Relaxed structures from a DFT study of C2H4 adsorbed on Pt(111)

They can include metastable forms and reference structures, such as a clean host or a free molecule. Learned potentials proposed many of the starting structures, and made any amorphous part.

A slab (C2H4Pt76), relaxed in rev-vdW-DF2 with the first 38 atoms held:
82
Lattice="12.1874 0 0 -6.0937 10.5546 0 0 0 22.5" pbc="T T F"
Pt 0 0 6
Pt 4.811 0.555 6
Pt 9.622 1.111 6
Pt 2.245 1.667 6
Pt 7.056 2.222 6
Pt -0.321 2.777 6
Pt 4.49 3.333 6
Pt 9.301 3.889 6
Pt 1.924 4.444 6
Pt 6.735 5 6
Pt -0.641 5.555 6
Pt 4.169 6.111 6
Pt -3.207 6.666 6
Pt 1.604 7.222 6
Pt 6.414 7.777 6
Pt -0.962 8.333 6
Pt 3.849 8.888 6
Pt -3.528 9.444 6
Pt 1.283 9.999 6
Pt 3.207 0.37 8.283
Pt 8.018 0.926 8.283
Pt 0.641 1.481 8.283
Pt 5.452 2.037 8.283
Pt 10.263 2.592 8.283
Pt 2.886 3.148 8.283
Pt 7.697 3.703 8.283
Pt 0.321 4.259 8.283
Pt 5.132 4.814 8.283
Pt -2.245 5.37 8.283
Pt 2.566 5.925 8.283
Pt 7.377 6.481 8.283
Pt 0 7.036 8.283
Pt 4.811 7.592 8.283
Pt -2.566 8.147 8.283
Pt 2.245 8.703 8.283
Pt -5.132 9.258 8.283
Pt -0.321 9.814 8.283
Pt 4.49 10.369 8.283
Pt 1.616 0.18 10.538
Pt 6.419 0.736 10.542
Pt 11.233 1.308 10.539
Pt 3.856 1.836 10.539
Pt 8.671 2.411 10.539
Pt 1.289 2.961 10.541
Pt 6.096 3.512 10.539
Pt 3.526 4.626 10.538
Pt 8.345 5.18 10.534
Pt 5.775 6.293 10.539
Pt 3.209 7.407 10.53
Pt -4.164 7.961 10.534
Pt 5.457 9.077 10.536
Pt 2.889 10.185 10.539
Pt -1.264 4.106 10.582
Pt 0.951 5.739 10.567
Pt -1.591 6.85 10.563
Pt 0.632 8.514 10.566
Pt -1.901 9.597 10.582
Pt 0.009 0.012 12.832
Pt 4.824 0.557 12.838
Pt 9.637 1.123 12.833
Pt 2.258 1.672 12.832
Pt 7.066 2.223 12.833
Pt -0.307 2.789 12.837
Pt 4.505 3.335 12.83
Pt 9.309 3.89 12.834
Pt 1.942 4.445 12.833
Pt 6.739 5.001 12.829
Pt 4.188 6.112 12.831
Pt -3.228 6.667 12.803
Pt 1.657 7.231 12.807
Pt 6.42 7.789 12.828
Pt 3.871 8.9 12.831
Pt -3.522 9.454 12.832
Pt 1.302 10.008 12.832
Pt -0.637 5.581 13.006
Pt -0.951 8.317 12.999
C -0.682 6.224 15.018
C -0.862 7.699 15.017
H -1.526 5.661 15.437
H 0.284 5.884 15.414
H -1.821 8.042 15.426
H -0.01 8.263 15.419

A slab (C2H4Pt76), relaxed in rev-vdW-DF2 with the first 38 atoms held:
82
Lattice="12.1874 0 0 -6.0937 10.5546 0 0 0 22.5" pbc="T T F"
Pt 0 0 6
Pt 4.811 0.555 6
Pt 9.622 1.111 6
Pt 2.245 1.667 6
Pt 7.056 2.222 6
Pt -0.321 2.777 6
Pt 4.49 3.333 6
Pt 9.301 3.889 6
Pt 1.924 4.444 6
Pt 6.735 5 6
Pt -0.641 5.555 6
Pt 4.169 6.111 6
Pt -3.207 6.666 6
Pt 1.604 7.222 6
Pt 6.414 7.777 6
Pt -0.962 8.333 6
Pt 3.849 8.888 6
Pt -3.528 9.444 6
Pt 1.283 9.999 6
Pt 3.207 0.37 8.283
Pt 8.018 0.926 8.283
Pt 0.641 1.481 8.283
Pt 5.452 2.037 8.283
Pt 10.263 2.592 8.283
Pt 2.886 3.148 8.283
Pt 7.697 3.703 8.283
Pt 0.321 4.259 8.283
Pt 5.132 4.814 8.283
Pt -2.245 5.37 8.283
Pt 2.566 5.925 8.283
Pt 7.377 6.481 8.283
Pt 0 7.036 8.283
Pt 4.811 7.592 8.283
Pt -2.566 8.147 8.283
Pt 2.245 8.703 8.283
Pt -5.132 9.258 8.283
Pt -0.321 9.814 8.283
Pt 4.49 10.369 8.283
Pt 1.611 0.18 10.535
Pt 6.416 0.736 10.536
Pt 11.229 1.291 10.536
Pt 3.848 1.843 10.533
Pt 8.662 2.401 10.541
Pt 1.284 2.958 10.541
Pt 6.094 3.513 10.539
Pt -1.282 4.075 10.533
Pt 3.529 4.626 10.539
Pt 8.348 5.182 10.533
Pt 0.966 5.737 10.537
Pt 5.776 6.291 10.54
Pt 3.207 7.406 10.534
Pt -4.166 7.959 10.538
Pt 5.457 9.069 10.54
Pt 2.888 10.174 10.534
Pt -1.586 6.878 10.598
Pt 0.619 8.511 10.591
Pt -1.906 9.604 10.591
Pt -0.001 0.005 12.835
Pt 4.808 0.598 12.812
Pt 9.639 1.112 12.833
Pt 2.248 1.669 12.837
Pt 7.065 2.228 12.834
Pt -0.315 2.764 12.834
Pt 4.494 3.345 12.835
Pt 9.304 3.883 12.835
Pt 1.936 4.438 12.836
Pt 6.732 4.996 12.831
Pt -0.623 5.507 12.814
Pt 4.183 6.108 12.835
Pt -3.237 6.642 12.812
Pt 1.639 7.207 12.824
Pt 6.413 7.78 12.836
Pt 3.862 8.884 12.837
Pt -3.551 9.456 12.826
Pt 1.321 10.022 12.808
Pt -0.963 8.318 13.095
C -1.249 7.695 15.169
C -0.655 8.974 15.157
H -0.642 6.81 15.373
H -2.317 7.589 15.376
H 0.414 9.082 15.353
H -1.261 9.861 15.355

A slab (C2H4Pt76), relaxed in rev-vdW-DF2 with the first 38 atoms held:
82
Lattice="12.1874 0 0 -6.0937 10.5546 0 0 0 22.5" pbc="T T F"
Pt 0 0 6
Pt 4.811 0.555 6
Pt 9.622 1.111 6
Pt 2.245 1.667 6
Pt 7.056 2.222 6
Pt -0.321 2.777 6
Pt 4.49 3.333 6
Pt 9.301 3.889 6
Pt 1.924 4.444 6
Pt 6.735 5 6
Pt -0.641 5.555 6
Pt 4.169 6.111 6
Pt -3.207 6.666 6
Pt 1.604 7.222 6
Pt 6.414 7.777 6
Pt -0.962 8.333 6
Pt 3.849 8.888 6
Pt -3.528 9.444 6
Pt 1.283 9.999 6
Pt 3.207 0.37 8.283
Pt 8.018 0.926 8.283
Pt 0.641 1.481 8.283
Pt 5.452 2.037 8.283
Pt 10.263 2.592 8.283
Pt 2.886 3.148 8.283
Pt 7.697 3.703 8.283
Pt 0.321 4.259 8.283
Pt 5.132 4.814 8.283
Pt -2.245 5.37 8.283
Pt 2.566 5.925 8.283
Pt 7.377 6.481 8.283
Pt 0 7.036 8.283
Pt 4.811 7.592 8.283
Pt -2.566 8.147 8.283
Pt 2.245 8.703 8.283
Pt -5.132 9.258 8.283
Pt -0.321 9.814 8.283
Pt 4.49 10.369 8.283
Pt 1.605 0.182 10.537
Pt 6.419 0.737 10.536
Pt 11.226 1.29 10.534
Pt 3.852 1.845 10.541
Pt 8.663 2.404 10.541
Pt 1.285 2.958 10.539
Pt 6.097 3.519 10.535
Pt -1.28 4.071 10.54
Pt 3.539 4.626 10.533
Pt 8.343 5.181 10.537
Pt 0.968 5.736 10.539
Pt -1.604 6.852 10.532
Pt 3.213 7.404 10.536
Pt 0.647 8.514 10.539
Pt -1.925 9.619 10.533
Pt 2.895 10.181 10.533
Pt 5.79 6.319 10.593
Pt -4.199 7.955 10.601
Pt 5.47 9.051 10.587
Pt 0.004 0.034 12.821
Pt 4.834 0.559 12.832
Pt 9.632 1.116 12.837
Pt 2.258 1.675 12.835
Pt 7.068 2.213 12.835
Pt -0.311 2.788 12.835
Pt 4.501 3.329 12.835
Pt 9.316 3.882 12.837
Pt 1.928 4.441 12.831
Pt 6.756 4.963 12.823
Pt -0.62 5.553 12.833
Pt 4.152 6.086 12.809
Pt -3.157 6.643 12.817
Pt 1.61 7.225 12.834
Pt -0.944 8.332 12.836
Pt 3.827 8.908 12.814
Pt -3.485 9.475 12.811
Pt 1.286 10.007 12.834
Pt 6.44 7.771 13.097
C 5.773 7.491 15.163
C 7.062 8.064 15.169
H 5.647 6.425 15.366
H -4.252 7.442 15.376
H 4.898 8.114 15.357
H -5.004 9.13 15.37
